Relaxed structures from a DFT study of interstitial H in amorphous In-Zn oxide (In:Zn = 1:5)

They can include metastable forms and reference structures, such as a clean host or a free molecule. Learned potentials proposed many of the starting structures, and made any amorphous part.

A periodic cell (HIn12O78Zn60, charge +1), relaxed in r2SCAN:
151
Lattice="12.2896 0 0 0 12.2896 0 0 0 12.2896" pbc="T T T"
Zn 5.692 0.219 0.031
O 3.805 0.524 0.143
Zn 6.816 3.255 0.244
O 0.814 7.985 0.328
O 0.413 1.533 0.583
Zn 11.407 8.886 0.649
O 7.124 1.312 0.656
O 8.678 10.107 0.666
H 7.343 10.704 0.828
O 9.999 0.629 0.912
O 10.052 7.545 0.887
Zn 2.374 5.02 0.983
O 6.691 7.225 0.972
O 6.34 10.867 1.006
Zn 4.75 7.649 1.248
O 3 3.204 1.332
Zn 2.795 11.642 1.276
Zn 8.268 8.361 1.482
O 6.066 4.315 1.607
O 0.566 5.586 1.636
O 11.698 10.55 1.701
Zn 9.855 11.111 1.785
O 8.912 5.131 1.909
Zn 11.231 1.624 1.982
O 3.321 6.499 1.98
Zn 1.461 7.326 2.031
Zn 1.559 2.143 2.138
Zn 8.172 0.854 2.193
Zn 7.066 5.788 2.275
Zn 4.679 3.383 2.436
Zn 10.26 6.714 2.532
O 4.879 8.98 2.701
Zn 6.332 10.319 2.896
O 11.062 3.167 3.077
O 2.886 11.221 3.079
O 0.381 0.821 3.161
O 7.653 8.912 3.271
Zn 0.16 4.795 3.407
O 1.374 8.683 3.385
O 9.069 11.749 3.429
Zn 3.19 9.309 3.452
Zn 12.086 9.844 3.497
O 4.682 1.788 3.552
O 8.191 2.133 3.62
In 9.267 3.991 3.677
O 1.454 3.186 3.805
O 10.611 8.601 3.763
Zn 3.387 5.983 3.902
O 10.693 5.717 4.063
Zn 5.654 7.946 4.124
Zn 9.149 9.854 4.097
Zn 4.242 12.236 4.075
O 4.392 4.405 4.221
O 6.067 11.685 4.248
Zn 1.422 11.988 4.269
O 6.841 6.378 4.355
Zn 6.494 1.487 4.502
Zn 12.157 2.315 4.548
O 1.52 5.799 4.565
Zn 9.318 0.817 4.839
In 3.193 2.711 4.888
O 3.666 7.754 4.909
Zn 1.69 7.709 5.066
Zn 10.967 7.376 5.224
O 0.153 10.794 5.244
O 2.844 0.597 5.336
In 6.122 4.684 5.451
O 8.318 4.095 5.681
O 10.896 1.516 5.755
O 6.007 8.994 5.832
In 7.768 7.814 5.945
O 5.864 2.638 6.039
O 8.652 9.795 5.963
O 7.821 0.66 6.053
O 11.561 4.171 6.231
In 6.775 11.052 6.2
O 0.259 7.559 6.343
Zn 11.748 12.212 6.399
Zn 9.843 5.068 6.48
In 0.973 5.28 6.536
O 9.573 6.993 6.538
O 2.256 3.468 6.599
Zn 4.242 8.676 6.635
Zn 0.56 9.477 6.674
O 2.581 9.771 6.743
O 5.08 5.635 6.972
Zn 2.768 11.766 6.981
O 4.894 11.809 7.112
In 7.77 2.46 7.21
Zn 5.018 1.414 7.376
Zn 11.099 2.752 7.461
O 1.048 0.544 7.58
Zn 3.661 4.563 7.61
Zn 9.409 10.216 7.698
O 10.643 11.656 7.907
O 7.359 7.315 8.04
O 2.141 5.656 8.19
O 7.475 10.631 8.225
In 1.95 2.289 8.395
O 9.491 2.328 8.473
O 4.04 2.761 8.454
O 9.97 5.035 8.509
Zn 6.203 5.809 8.521
O 7.07 4.068 8.626
O 4.759 9.004 8.598
O 0.389 9.815 8.592
O 6.566 1.413 8.678
Zn 2.356 9.537 8.725
Zn 6.712 8.954 8.848
In 9.247 6.924 8.899
Zn 4.752 11.007 8.913
O 0.098 3.223 8.99
Zn 0.177 11.691 8.966
O 2.856 11.427 9.128
Zn 10.012 0.638 9.226
O 9.81 8.89 9.178
Zn 5.737 2.921 9.549
Zn 7.138 12.099 9.474
Zn 11.562 4.94 9.588
Zn 8.705 3.978 9.703
Zn 11.758 8.679 9.832
Zn 1.722 6.369 9.902
O 2.379 8.187 10.048
O 12.036 6.755 10.191
Zn 4.293 7.881 10.169
O 5.473 6.343 10.309
O 11.712 0.562 10.394
O 2.137 1.902 10.523
O 8.789 12.088 10.513
O 5.641 11.456 10.593
O 8.653 5.952 10.761
O 7.243 8.862 10.765
Zn 2.737 12.271 10.808
In 9.089 9.992 10.916
In 0.137 2.518 11.05
Zn 4.359 5.02 11.114
O 5.16 3.276 11.326
O 2.513 5.25 11.335
O 11.197 9.996 11.281
Zn 7.121 6.919 11.384
O 8.529 3.205 11.506
O 11.357 4.354 11.523
Zn 5.764 9.807 11.694
Zn 8.796 1.291 11.79
Zn 2.191 9.067 11.801
Zn 3.463 2.426 11.9
O 4.192 8.74 12
Zn 12.177 6.167 12.145
O 1.756 11.001 12.057
In 12.045 11.781 12.232
Zn 9.483 4.843 12.285

A periodic cell (HIn12O78Zn60, charge +1), relaxed in HSE06:
151
Lattice="12.2896 0 0 0 12.2896 0 0 0 12.2896" pbc="T T T"
Zn 5.689 0.215 0.031
O 3.803 0.525 0.147
Zn 6.793 3.245 0.231
O 0.808 7.984 0.326
O 0.403 1.51 0.566
Zn 11.399 8.881 0.647
O 7.108 1.318 0.654
O 8.674 10.129 0.657
H 7.336 10.712 0.829
O 9.946 0.669 0.948
O 10.032 7.564 0.913
Zn 2.388 5.026 0.985
O 6.693 7.225 0.976
O 6.339 10.868 1.004
O 3.002 3.206 1.328
Zn 4.755 7.668 1.253
Zn 2.811 11.622 1.272
Zn 8.257 8.387 1.48
O 6.058 4.308 1.6
O 0.576 5.581 1.632
O 11.694 10.562 1.689
Zn 9.854 11.13 1.777
O 8.915 5.115 1.926
Zn 11.245 1.621 1.971
O 3.33 6.502 1.985
Zn 1.47 7.322 2.021
Zn 1.558 2.152 2.125
Zn 8.207 0.899 2.184
Zn 7.071 5.773 2.253
Zn 4.675 3.391 2.45
Zn 10.246 6.714 2.543
O 4.882 8.986 2.708
Zn 6.327 10.336 2.897
O 0.404 0.821 3.144
O 11.059 3.161 3.078
O 2.905 11.219 3.08
O 7.641 8.923 3.272
Zn 0.162 4.794 3.403
O 1.379 8.681 3.372
O 9.084 11.742 3.436
Zn 3.198 9.308 3.478
Zn 12.084 9.831 3.492
O 4.676 1.803 3.575
O 8.194 2.144 3.631
In 9.282 3.991 3.691
O 1.454 3.185 3.799
O 10.604 8.608 3.772
Zn 3.399 5.99 3.909
O 10.697 5.711 4.064
Zn 5.69 7.97 4.123
Zn 9.135 9.855 4.11
Zn 4.241 12.253 4.085
O 4.394 4.405 4.24
O 6.064 11.691 4.263
Zn 1.438 11.986 4.258
O 6.846 6.382 4.385
Zn 6.501 1.49 4.513
Zn 12.158 2.293 4.522
O 1.53 5.787 4.571
Zn 9.309 0.814 4.842
In 3.178 2.717 4.881
O 3.666 7.762 4.909
Zn 1.687 7.695 5.044
Zn 10.956 7.372 5.228
O 0.17 10.798 5.236
O 2.84 0.61 5.342
In 6.125 4.687 5.458
O 10.909 1.507 5.747
O 8.322 4.095 5.679
O 6.016 8.998 5.845
O 5.89 2.651 6.044
In 7.763 7.813 5.969
O 8.638 9.786 5.975
O 7.821 0.659 6.064
In 6.775 11.055 6.204
O 11.552 4.194 6.257
O 0.263 7.562 6.324
Zn 11.757 12.206 6.399
Zn 9.829 5.077 6.5
In 0.971 5.271 6.523
O 9.562 7 6.545
O 2.244 3.453 6.591
Zn 4.245 8.685 6.632
Zn 0.57 9.471 6.67
O 2.584 9.772 6.75
O 5.085 5.612 6.981
Zn 2.77 11.764 6.981
O 4.897 11.812 7.11
In 7.771 2.461 7.212
Zn 5.034 1.418 7.364
Zn 11.103 2.746 7.448
O 1.053 0.545 7.588
Zn 3.649 4.551 7.592
Zn 9.401 10.214 7.706
O 10.646 11.648 7.902
O 7.365 7.314 8.051
O 2.124 5.634 8.173
O 7.468 10.637 8.22
In 1.941 2.288 8.391
O 4.021 2.745 8.438
O 9.49 2.324 8.457
O 9.957 5.049 8.527
Zn 6.206 5.809 8.524
O 7.065 4.064 8.624
O 4.769 9.007 8.602
O 0.383 9.805 8.59
O 6.57 1.416 8.673
Zn 2.347 9.546 8.729
In 9.236 6.925 8.919
Zn 6.719 8.959 8.85
Zn 4.743 11.004 8.906
O 0.096 3.203 8.994
Zn 0.172 11.683 8.958
O 2.855 11.427 9.136
Zn 10.013 0.632 9.214
O 9.797 8.882 9.193
Zn 5.72 2.919 9.527
Zn 7.135 12.101 9.471
Zn 11.549 4.922 9.595
Zn 8.691 3.979 9.701
Zn 11.749 8.668 9.829
Zn 1.731 6.37 9.879
O 2.386 8.184 10.038
O 12.048 6.739 10.187
Zn 4.299 7.89 10.167
O 5.471 6.347 10.309
O 11.71 0.543 10.405
O 2.128 1.903 10.518
O 8.79 12.089 10.504
O 5.638 11.463 10.586
O 8.652 5.959 10.771
O 7.253 8.874 10.766
Zn 2.739 12.275 10.812
In 9.092 10.002 10.922
In 0.132 2.494 11.04
Zn 4.361 5.027 11.116
O 5.144 3.278 11.306
O 2.517 5.27 11.338
O 11.191 9.994 11.281
Zn 7.118 6.931 11.384
O 8.52 3.207 11.501
O 11.368 4.327 11.524
Zn 5.77 9.817 11.687
Zn 8.773 1.288 11.789
Zn 2.194 9.047 11.793
Zn 3.458 2.424 11.897
O 4.2 8.746 11.996
Zn 12.216 6.144 12.13
O 1.766 10.989 12.056
In 12.072 11.755 12.222
Zn 9.481 4.824 12.286

A periodic cell (HIn12O78Zn60, net moment 1 μB), relaxed in r2SCAN:
151
Lattice="12.2896 0 0 0 12.2896 0 0 0 12.2896" pbc="T T T"
O 3.77 0.705 0.038
Zn 9.538 5.066 0.014
Zn 6.826 3.382 0.186
O 0.803 8.016 0.321
O 7.061 1.424 0.494
O 0.364 1.469 0.581
Zn 11.271 8.838 0.609
O 10.423 7.055 0.66
O 9.049 9.755 0.713
O 9.796 0.7 1.034
Zn 2.369 5.043 0.996
O 6.652 7.193 0.998
O 5.42 11.051 1.052
Zn 3.395 11.44 1.186
O 2.984 3.224 1.332
Zn 4.7 7.667 1.263
Zn 7.925 8.508 1.512
O 6.054 4.32 1.625
O 0.612 5.575 1.67
O 11.624 10.524 1.655
Zn 9.736 11.165 1.829
Zn 11.213 1.525 2.005
O 8.869 5.161 1.985
O 3.313 6.526 2.007
Zn 1.423 7.352 2.019
Zn 8.028 0.943 2.079
Zn 1.566 2.09 2.096
H 7.697 11.563 2.236
Zn 7.042 5.773 2.347
Zn 4.661 3.365 2.421
Zn 10.282 6.684 2.502
O 4.912 9 2.711
Zn 6.274 10.519 2.696
O 2.941 11.202 3.046
O 11.067 3.115 3.065
O 0.395 0.8 3.156
O 7.55 9.104 3.296
Zn 0.189 4.765 3.407
O 1.342 8.711 3.377
Zn 3.191 9.31 3.468
Zn 12 9.856 3.455
O 4.696 1.787 3.558
O 8.21 2.038 3.608
In 9.295 3.949 3.677
O 10.579 8.456 3.662
O 9.721 11.539 3.715
O 1.457 3.159 3.779
Zn 3.418 6.007 3.918
O 10.721 5.656 4.064
Zn 5.736 8.061 4.137
Zn 4.232 12.232 4.087
O 4.408 4.409 4.224
Zn 9.18 9.75 4.164
Zn 1.45 11.911 4.178
O 6.052 11.68 4.301
O 6.849 6.421 4.392
Zn 6.505 1.445 4.524
Zn 12.174 2.266 4.524
O 1.555 5.773 4.588
Zn 9.351 0.747 4.841
In 3.183 2.706 4.868
O 3.65 7.792 4.903
Zn 1.657 7.694 5.014
Zn 10.96 7.297 5.2
O 0.172 10.757 5.215
O 2.817 0.595 5.313
In 6.136 4.672 5.447
O 8.327 4.068 5.665
O 10.924 1.524 5.776
O 6.008 8.978 5.896
O 5.9 2.626 6.044
O 8.646 9.71 6.014
O 7.854 0.632 6.063
In 7.74 7.764 6.061
In 6.782 11.027 6.214
O 11.57 4.179 6.268
O 0.245 7.544 6.321
Zn 11.757 12.179 6.351
Zn 9.847 5.032 6.503
O 2.275 3.471 6.59
In 0.981 5.284 6.552
O 9.578 6.957 6.558
Zn 4.222 8.695 6.637
Zn 0.58 9.456 6.645
O 2.586 9.792 6.759
O 5.117 5.626 6.985
Zn 2.752 11.786 6.962
O 4.891 11.817 7.106
In 7.797 2.437 7.218
Zn 5.025 1.416 7.372
Zn 11.114 2.707 7.45
O 1.041 0.546 7.559
Zn 3.678 4.561 7.607
Zn 9.427 10.214 7.71
O 10.648 11.664 7.888
O 7.381 7.341 8.135
O 2.159 5.639 8.208
O 7.497 10.642 8.239
In 1.937 2.296 8.379
O 4.044 2.754 8.447
O 9.5 2.304 8.497
O 9.966 5.021 8.533
Zn 6.24 5.803 8.537
O 7.1 4.064 8.621
O 4.778 9.037 8.598
O 0.381 9.813 8.552
O 6.572 1.417 8.683
Zn 2.341 9.572 8.74
In 9.309 6.93 8.922
Zn 6.721 8.994 8.924
Zn 4.73 11.035 8.906
Zn 0.186 11.688 8.948
O 0.074 3.187 8.969
O 2.834 11.463 9.131
O 9.807 8.909 9.201
Zn 10.05 0.617 9.251
Zn 5.74 2.936 9.533
Zn 7.173 12.112 9.477
Zn 11.59 4.912 9.582
Zn 8.722 3.993 9.725
Zn 11.795 8.669 9.82
Zn 1.709 6.366 9.919
O 2.373 8.188 10.023
O 12.032 6.748 10.124
Zn 4.293 7.909 10.138
O 5.501 6.392 10.29
O 11.742 0.498 10.428
O 2.096 1.962 10.497
O 5.653 11.484 10.551
O 8.805 12.105 10.56
Zn 2.731 0.037 10.812
O 8.617 6.018 10.751
O 7.221 8.966 10.864
In 9.136 10.016 10.941
In 0.096 2.486 11.056
Zn 4.368 5.11 11.1
O 11.275 9.993 11.235
O 5.167 3.373 11.289
O 2.532 5.267 11.345
Zn 7.105 6.993 11.378
O 8.581 3.314 11.545
O 11.392 4.336 11.5
Zn 8.818 1.386 11.766
Zn 3.424 2.561 11.84
Zn 2.209 9.031 11.81
Zn 5.725 9.915 11.771
O 4.214 8.686 11.969
O 1.951 10.962 12.105
Zn 5.647 0.358 12.189
Zn 12.103 6.203 12.187
In 12.248 11.668 12.263

A periodic cell (HIn12O78Zn60, net moment 1 μB), relaxed in HSE06:
151
Lattice="12.2896 0 0 0 12.2896 0 0 0 12.2896" pbc="T T T"
O 3.74 0.658 0.048
O 0.759 7.992 0.316
O 7.018 1.365 0.392
O 0.349 1.474 0.568
Zn 11.355 8.9 0.68
O 8.446 10.261 0.653
O 9.935 7.659 0.946
Zn 2.343 4.988 1.033
O 6.671 7.163 0.959
O 5.372 10.977 1.068
O 9.683 0.896 1.151
Zn 3.394 11.356 1.193
O 3.03 3.209 1.316
Zn 4.717 7.612 1.253
Zn 8.19 8.464 1.403
O 0.537 5.592 1.632
O 6.32 3.977 1.682
O 11.482 10.641 1.711
Zn 9.617 11.301 1.718
O 9.052 5.061 1.886
Zn 7.208 5.606 1.893
Zn 7.974 1.615 1.968
Zn 11.241 1.617 1.988
O 3.306 6.45 1.983
Zn 1.462 7.322 2.001
Zn 1.611 2.045 2.074
Zn 4.697 3.376 2.412
Zn 10.28 6.743 2.522
Zn 6.218 10.361 2.649
O 4.906 8.826 2.758
O 0.407 0.769 3.136
O 11.1 3.158 3.13
O 3.018 11.149 3.087
O 7.607 9.056 3.174
O 1.375 8.708 3.314
Zn 0.182 4.753 3.384
Zn 12.075 9.863 3.444
O 4.751 1.787 3.561
Zn 3.25 9.257 3.57
O 9.082 11.616 3.65
O 8.236 2.175 3.693
O 1.524 3.127 3.733
H 8.106 11.647 3.706
In 9.358 4.061 3.765
O 10.678 8.537 3.784
Zn 3.44 6.024 3.939
Zn 4.339 12.221 4.04
O 10.712 5.736 4.061
Zn 6.006 8.02 4.053
O 4.457 4.424 4.189
Zn 9.167 9.619 4.162
O 6.226 11.675 4.177
Zn 1.531 11.926 4.17
Zn 6.513 1.5 4.548
Zn 12.25 2.24 4.497
O 1.528 5.745 4.533
O 6.999 6.453 4.625
In 3.235 2.705 4.847
Zn 9.346 0.92 4.901
Zn 1.599 7.669 4.96
O 3.562 7.752 4.96
O 0.218 10.774 5.192
O 2.904 0.597 5.287
Zn 10.946 7.324 5.287
In 6.158 4.713 5.459
O 10.98 1.498 5.736
O 8.357 4.074 5.726
O 6.027 8.998 5.853
O 8.656 9.709 6.007
O 7.82 0.66 6.059
O 5.886 2.67 6.053
In 7.748 7.76 6.182
In 6.79 11.013 6.187
O 11.531 4.215 6.263
O 0.281 7.532 6.338
Zn 11.809 12.166 6.354
O 2.254 3.449 6.534
In 0.971 5.264 6.493
Zn 9.813 5.076 6.595
Zn 4.241 8.671 6.593
Zn 0.611 9.452 6.648
O 9.617 7.005 6.681
O 2.599 9.8 6.758
Zn 2.787 11.773 6.929
O 5.09 5.609 6.991
O 4.92 11.799 7.071
In 7.761 2.46 7.228
Zn 5.029 1.399 7.341
Zn 11.107 2.72 7.408
O 1.079 0.531 7.541
Zn 3.65 4.536 7.553
Zn 9.426 10.204 7.727
O 10.678 11.642 7.855
O 2.102 5.557 8.18
O 7.389 7.313 8.216
O 7.494 10.639 8.205
In 1.925 2.291 8.348
O 9.497 2.294 8.435
O 4.003 2.726 8.395
Zn 6.197 5.803 8.543
O 7.07 4.066 8.628
O 9.96 5.031 8.586
O 4.782 9.019 8.568
O 0.383 9.8 8.571
O 6.546 1.425 8.682
Zn 2.352 9.579 8.725
Zn 6.72 9.008 8.921
Zn 4.734 11.013 8.884
Zn 0.214 11.685 8.934
O 0.067 3.156 8.951
In 9.311 6.931 9.028
O 2.85 11.455 9.139
Zn 10.073 0.61 9.188
O 9.778 8.923 9.26
Zn 7.157 12.107 9.448
Zn 5.667 2.954 9.472
Zn 11.607 4.891 9.559
Zn 8.715 3.946 9.671
Zn 1.673 6.434 9.791
Zn 11.739 8.72 9.849
O 2.385 8.196 10.013
O 11.994 6.758 10.132
Zn 4.318 7.949 10.14
O 5.425 6.349 10.295
O 11.752 0.472 10.428
O 2.09 1.941 10.472
O 5.68 11.412 10.532
O 8.83 12.094 10.464
Zn 2.715 -0.001 10.823
O 8.655 5.966 10.83
O 7.217 8.882 10.832
In 0.109 2.45 11.017
Zn 4.155 5.147 11.017
In 9.07 10.03 10.994
O 5.049 3.446 11.216
Zn 7.083 6.939 11.333
O 11.199 10.006 11.319
O 2.329 5.324 11.36
O 8.562 3.21 11.46
O 11.423 4.314 11.495
Zn 8.791 1.272 11.716
Zn 3.418 2.496 11.831
Zn 2.216 8.995 11.806
Zn 5.799 9.855 11.815
O 4.208 8.662 11.983
Zn 0.056 6.111 12.057
O 1.908 10.921 12.135
Zn 5.614 0.238 12.187
Zn 6.724 3.288 12.236
Zn 9.575 4.796 12.238
In 12.243 11.672 12.272

A periodic cell (HIn12O78Zn60, charge -1), relaxed in r2SCAN:
151
Lattice="12.2896 0 0 0 12.2896 0 0 0 12.2896" pbc="T T T"
Zn 9.54 5.104 0.008
O 3.757 0.725 0.052
Zn 6.83 3.405 0.178
O 0.788 8.005 0.311
O 7.054 1.466 0.461
O 0.385 1.476 0.573
Zn 11.243 8.829 0.617
O 10.432 7.002 0.652
O 9.11 9.698 0.732
O 9.84 0.677 1.004
Zn 2.366 5.054 1.008
O 6.641 7.208 0.999
O 5.382 11.04 1.055
Zn 3.395 11.425 1.181
O 2.991 3.24 1.329
Zn 4.682 7.668 1.272
Zn 7.894 8.543 1.531
O 6.03 4.358 1.6
O 11.651 10.509 1.64
O 0.607 5.577 1.68
Zn 9.746 11.17 1.868
Zn 11.223 1.519 1.994
O 8.852 5.159 1.998
O 3.288 6.531 2.019
Zn 1.391 7.368 2.029
Zn 7.981 0.865 2.051
Zn 1.584 2.088 2.085
H 7.759 11.553 2.211
Zn 4.669 3.373 2.416
Zn 7.033 5.789 2.352
Zn 10.266 6.681 2.511
O 4.87 8.977 2.717
Zn 6.265 10.551 2.718
O 0.418 0.797 3.141
O 11.081 3.11 3.053
O 2.939 11.204 3.05
O 7.522 9.067 3.328
Zn 0.179 4.757 3.41
O 1.297 8.734 3.381
O 4.705 1.794 3.547
Zn 3.159 9.3 3.463
Zn 11.92 9.929 3.493
O 8.238 2 3.574
In 9.293 3.916 3.662
O 10.564 8.431 3.655
O 1.463 3.157 3.774
O 9.97 11.442 3.786
Zn 3.416 6.018 3.932
O 10.709 5.634 4.073
Zn 5.745 8.081 4.125
Zn 4.229 12.239 4.076
O 4.409 4.414 4.228
Zn 9.151 9.744 4.157
Zn 1.457 11.905 4.178
O 6.04 11.689 4.328
O 6.836 6.413 4.402
Zn 6.533 1.43 4.503
Zn 12.183 2.246 4.51
O 1.544 5.768 4.588
Zn 9.375 0.665 4.789
In 3.187 2.711 4.861
O 3.611 7.784 4.932
Zn 1.619 7.693 4.992
Zn 10.95 7.293 5.195
O 2.824 0.609 5.315
O 0.222 10.759 5.25
In 6.141 4.662 5.451
O 8.333 4.051 5.657
O 10.928 1.522 5.764
O 5.993 8.978 5.901
O 7.89 0.612 6.04
O 5.921 2.609 6.027
O 8.633 9.705 6.022
In 7.728 7.763 6.052
In 6.775 11.026 6.225
O 11.577 4.18 6.278
O 0.231 7.535 6.329
Zn 11.742 12.169 6.34
Zn 9.85 5.027 6.487
O 2.282 3.477 6.587
In 0.983 5.288 6.556
O 9.565 6.951 6.555
Zn 4.211 8.69 6.638
Zn 0.6 9.441 6.658
O 2.594 9.803 6.784
O 5.128 5.614 6.992
Zn 2.749 11.792 6.958
O 4.886 11.82 7.116
In 7.823 2.417 7.197
Zn 5.035 1.418 7.36
Zn 11.127 2.688 7.437
O 1.04 0.553 7.555
Zn 3.681 4.562 7.609
Zn 9.419 10.22 7.713
O 10.646 11.666 7.891
O 7.375 7.35 8.132
O 2.165 5.64 8.211
O 7.492 10.653 8.247
In 1.945 2.295 8.371
O 4.055 2.751 8.436
O 9.511 2.299 8.494
O 9.964 5.023 8.526
Zn 6.253 5.801 8.545
O 7.113 4.06 8.607
O 4.778 9.043 8.605
O 0.379 9.815 8.557
O 6.589 1.417 8.667
Zn 2.341 9.588 8.758
In 9.307 6.935 8.909
Zn 6.72 9.002 8.931
Zn 4.722 11.042 8.914
Zn 0.19 11.693 8.943
O 0.08 3.185 8.957
O 2.825 11.479 9.142
O 9.795 8.914 9.204
Zn 10.051 0.613 9.263
Zn 5.755 2.935 9.522
Zn 7.167 12.118 9.499
Zn 11.591 4.909 9.568
Zn 8.731 3.989 9.718
Zn 11.785 8.673 9.822
Zn 1.703 6.371 9.919
O 2.368 8.191 10.023
O 12.027 6.75 10.101
Zn 4.289 7.915 10.139
O 5.503 6.401 10.287
O 11.75 0.501 10.424
O 2.108 1.978 10.486
O 5.639 11.496 10.554
O 8.803 12.11 10.572
O 8.607 6.04 10.738
Zn 2.735 0.049 10.826
O 7.214 8.985 10.874
In 0.109 2.488 11.049
In 9.134 10.02 10.963
Zn 4.364 5.128 11.105
O 11.272 9.993 11.228
O 5.169 3.395 11.266
O 2.528 5.284 11.352
Zn 7.102 7.012 11.385
O 8.605 3.344 11.546
O 11.418 4.339 11.486
Zn 8.825 1.406 11.788
Zn 3.438 2.574 11.837
Zn 2.197 9.029 11.816
Zn 5.706 9.922 11.787
O 4.2 8.674 11.968
O 1.946 10.963 12.099
Zn 5.641 0.36 12.217
Zn 12.117 6.192 12.182
In 12.236 11.669 12.269

A periodic cell (HIn12O78Zn60, charge -1), relaxed in HSE06:
151
Lattice="12.2896 0 0 0 12.2896 0 0 0 12.2896" pbc="T T T"
Zn 9.539 5.1 0.009
O 3.755 0.723 0.055
Zn 6.814 3.391 0.171
O 0.79 8.01 0.313
O 7.046 1.461 0.462
O 0.378 1.463 0.557
Zn 11.243 8.828 0.61
O 10.438 6.988 0.659
O 9.116 9.7 0.721
O 9.823 0.689 1.015
Zn 2.373 5.06 0.999
O 6.65 7.215 1.002
O 5.384 11.032 1.054
Zn 3.399 11.419 1.182
O 2.991 3.242 1.324
Zn 4.687 7.684 1.276
Zn 7.893 8.561 1.533
O 6.024 4.352 1.595
O 11.657 10.515 1.632
O 0.616 5.574 1.677
Zn 9.756 11.174 1.862
Zn 11.227 1.522 1.979
O 8.852 5.153 2.024
O 3.3 6.529 2.02
Zn 1.406 7.363 2.018
Zn 7.986 0.881 2.054
Zn 1.581 2.092 2.072
H 7.761 11.559 2.214
Zn 7.034 5.78 2.335
Zn 4.66 3.384 2.428
Zn 10.271 6.67 2.519
O 4.872 8.977 2.726
Zn 6.26 10.565 2.731
O 0.429 0.797 3.126
O 11.07 3.102 3.054
O 2.954 11.204 3.057
O 7.523 9.076 3.326
Zn 0.187 4.756 3.406
O 1.307 8.724 3.375
Zn 3.167 9.302 3.482
Zn 11.926 9.906 3.485
O 4.695 1.812 3.571
O 8.236 2.011 3.584
In 9.302 3.917 3.675
O 10.559 8.426 3.655
O 1.462 3.154 3.767
O 9.951 11.446 3.783
Zn 3.423 6.022 3.934
O 10.721 5.622 4.076
Zn 5.768 8.098 4.129
Zn 4.225 12.259 4.088
O 4.409 4.415 4.248
Zn 9.152 9.745 4.165
Zn 1.466 11.909 4.171
O 6.035 11.701 4.343
O 6.835 6.415 4.428
Zn 6.537 1.437 4.517
Zn 12.18 2.227 4.485
O 1.554 5.756 4.598
Zn 9.371 0.672 4.792
In 3.17 2.719 4.857
O 3.613 7.786 4.937
Zn 1.625 7.68 4.982
Zn 10.942 7.283 5.198
O 0.229 10.761 5.239
O 2.818 0.624 5.322
In 6.141 4.666 5.46
O 8.334 4.053 5.655
O 10.942 1.517 5.761
O 6.002 8.986 5.909
O 5.942 2.623 6.036
O 8.625 9.7 6.025
O 7.888 0.614 6.051
In 7.726 7.768 6.061
In 6.774 11.032 6.227
O 11.567 4.205 6.309
O 0.235 7.539 6.311
Zn 11.75 12.165 6.342
Zn 9.834 5.035 6.507
In 0.98 5.282 6.547
O 2.269 3.465 6.583
O 9.553 6.957 6.556
Zn 4.216 8.697 6.637
Zn 0.603 9.44 6.654
O 2.595 9.802 6.785
O 5.131 5.592 7.002
Zn 2.75 11.789 6.959
O 4.888 11.825 7.114
In 7.822 2.417 7.2
Zn 5.049 1.422 7.353
Zn 11.132 2.689 7.431
O 1.047 0.553 7.564
Zn 3.666 4.554 7.596
Zn 9.412 10.217 7.716
O 10.649 11.658 7.887
O 7.376 7.351 8.131
O 2.148 5.626 8.196
O 7.486 10.658 8.237
In 1.937 2.295 8.371
O 4.037 2.74 8.423
O 9.51 2.296 8.48
O 9.953 5.04 8.544
Zn 6.257 5.802 8.546
O 7.11 4.058 8.609
O 4.785 9.046 8.608
O 0.373 9.807 8.554
O 6.594 1.419 8.663
Zn 2.333 9.594 8.755
In 9.29 6.936 8.922
Zn 6.726 9.008 8.929
Zn 4.715 11.041 8.907
Zn 0.188 11.687 8.938
O 0.081 3.171 8.962
O 2.825 11.476 9.149
O 9.784 8.905 9.213
Zn 10.056 0.609 9.253
Zn 5.739 2.933 9.501
Zn 7.166 12.117 9.495
Zn 11.579 4.898 9.579
Zn 8.72 3.989 9.72
Zn 11.779 8.664 9.818
Zn 1.711 6.373 9.906
O 2.373 8.192 10.014
O 12.038 6.738 10.107
Zn 4.289 7.922 10.138
O 5.501 6.405 10.285
O 11.753 0.492 10.428
O 2.102 1.98 10.481
O 5.639 11.502 10.546
O 8.808 12.106 10.562
O 8.602 6.051 10.744
Zn 2.73 0.052 10.831
O 7.224 9 10.871
In 0.11 2.473 11.041
In 9.14 10.025 10.964
Zn 4.377 5.125 11.107
O 11.269 9.992 11.225
O 5.162 3.388 11.251
O 2.545 5.298 11.349
Zn 7.096 7.029 11.381
O 8.599 3.345 11.547
O 11.426 4.312 11.485
Zn 8.811 1.4 11.794
Zn 3.437 2.568 11.836
Zn 2.197 9.024 11.805
Zn 5.7 9.931 11.773
O 4.202 8.677 11.966
O 1.945 10.961 12.098
Zn 5.637 0.347 12.222
Zn 12.119 6.189 12.184
In 12.245 11.656 12.263
